Relaxed surfaces of Sc5O6 (C2/m)

Miller indices refer to the conventional cell with roughly a = 5.4 Å, b = 9.4 Å, c = 5.4 Å, beta = 109.3°. A slab's termination, or an adsorbate's site, needn't be the most stable one. Unless it was free, the lattice is the bulk crystal's, which may come from another functional.

A (131) slab with C added as an adsorbate (1 C, 24 O and 20 Sc atoms), relaxed in RPBE with the first 22 atoms held:
45
Lattice="7.0478 0 0 2.7812 8.4681 0 0 0 21.7941" pbc="T T F"
O 4.918 0.714 6.079
O 0.714 2.134 6.277
Sc 1.518 4.309 6.317
O 6.52 4.875 6.336
O 8.956 6.421 6.313
O 4.913 7.903 6.301
Sc 2.867 1.395 6.426
Sc 5.621 2.861 6.405
O 3.515 3.407 6.363
Sc 6.911 7.036 6.401
Sc 9.795 8.437 6.395
O 1.425 4.236 8.377
O 2.753 1.451 8.503
O 5.639 2.863 8.481
O 7.027 7.017 8.482
Sc 4.911 7.695 8.517
O 2.825 8.452 8.477
Sc 7.697 2.107 8.568
Sc 3.556 3.565 8.579
Sc 6.293 4.959 8.598
O 4.19 5.63 8.582
Sc 2.116 6.376 8.568
O 7.691 1.996 10.67
O 9.123 6.453 10.673
O 4.943 7.83 10.662
Sc 2.721 1.465 10.831
Sc 7.033 7.093 10.753
Sc 2.788 8.446 10.792
Sc 5.703 2.77 10.86
O 3.529 3.518 10.852
O 6.249 4.97 10.867
Sc 4.156 5.727 10.864
O 4.862 0.743 11.089
O 3.165 8.203 12.728
O 5.973 2.885 12.934
Sc 2.964 3.819 12.939
O 7.064 6.989 12.876
Sc 6.416 4.928 12.968
O 4.316 5.327 13.003
O 2.609 1.818 13.066
Sc 4.159 0.47 13.483
O 8.414 4.736 13.646
Sc 7.139 1.398 13.82
Sc 9.042 6.916 13.773
C 5.734 0.225 14.776

A (131) slab with C added as an adsorbate (1 C, 24 O and 20 Sc atoms), relaxed in RPBE with the first 22 atoms held:
45
Lattice="7.0478 0 0 2.7812 8.4681 0 0 0 21.7941" pbc="T T F"
O 4.918 0.714 6.079
O 0.714 2.134 6.277
Sc 1.518 4.309 6.317
O 6.52 4.875 6.336
O 8.956 6.421 6.313
O 4.913 7.903 6.301
Sc 2.867 1.395 6.426
Sc 5.621 2.861 6.405
O 3.515 3.407 6.363
Sc 6.911 7.036 6.401
Sc 9.795 8.437 6.395
O 1.425 4.236 8.377
O 2.753 1.451 8.503
O 5.639 2.863 8.481
O 7.027 7.017 8.482
Sc 4.911 7.695 8.517
O 2.825 8.452 8.477
Sc 7.697 2.107 8.568
Sc 3.556 3.565 8.579
Sc 6.293 4.959 8.598
O 4.19 5.63 8.582
Sc 2.116 6.376 8.568
Sc 2.76 1.407 10.725
Sc 5.687 2.855 10.714
Sc 6.982 7.02 10.718
O 4.908 7.792 10.715
Sc 2.816 8.449 10.731
O 7.708 2.021 10.841
O 3.624 3.459 10.773
O 6.215 4.969 10.831
Sc 4.178 5.709 10.793
O 9.141 6.454 10.824
O 4.901 0.707 10.911
O 8.432 4.239 12.423
O 2.837 1.532 12.886
O 4.191 5.503 12.924
O 7.171 7.013 12.919
O 6.819 0.091 12.998
Sc 4.828 0.631 12.954
Sc 0.725 2.183 13.024
O 5.586 2.801 12.992
Sc 3.396 3.571 13.001
Sc 6.424 4.956 13.008
Sc 2.128 6.266 13.033
C 1.391 4.232 13.971

A (131) slab (24 O and 20 Sc atoms), relaxed in RPBE with the first 22 atoms held:
44
Lattice="7.0478 0 0 2.7812 8.4681 0 0 0 21.7941" pbc="T T F"
O 4.918 0.714 6.079
O 0.714 2.134 6.277
Sc 1.518 4.309 6.317
O 6.52 4.875 6.336
O 8.956 6.421 6.313
O 4.913 7.903 6.301
Sc 2.867 1.395 6.426
Sc 5.621 2.861 6.405
O 3.515 3.407 6.363
Sc 6.911 7.036 6.401
Sc 9.795 8.437 6.395
O 1.425 4.236 8.377
O 2.753 1.451 8.503
O 5.639 2.863 8.481
O 7.027 7.017 8.482
Sc 4.911 7.695 8.517
O 2.825 8.452 8.477
Sc 7.697 2.107 8.568
Sc 3.556 3.565 8.579
Sc 6.293 4.959 8.598
O 4.19 5.63 8.582
Sc 2.116 6.376 8.568
Sc 2.768 1.383 10.716
Sc 5.674 2.844 10.726
Sc 6.986 7.04 10.726
O 4.915 7.788 10.713
Sc 2.814 8.457 10.696
O 7.73 2.085 10.813
O 3.571 3.494 10.791
O 6.28 4.964 10.819
Sc 4.194 5.723 10.778
O 9.124 6.401 10.81
O 4.899 0.713 10.922
O 2.808 1.542 12.93
Sc 0.705 2.09 12.89
Sc 3.46 3.553 12.868
Sc 6.358 4.98 12.9
Sc 2.196 6.378 12.891
O 6.852 0.073 12.955
Sc 4.808 0.642 12.98
O 5.61 2.813 13.015
O 4.192 5.514 12.994
O 7.199 6.999 12.978
O 1.408 4.236 13.216
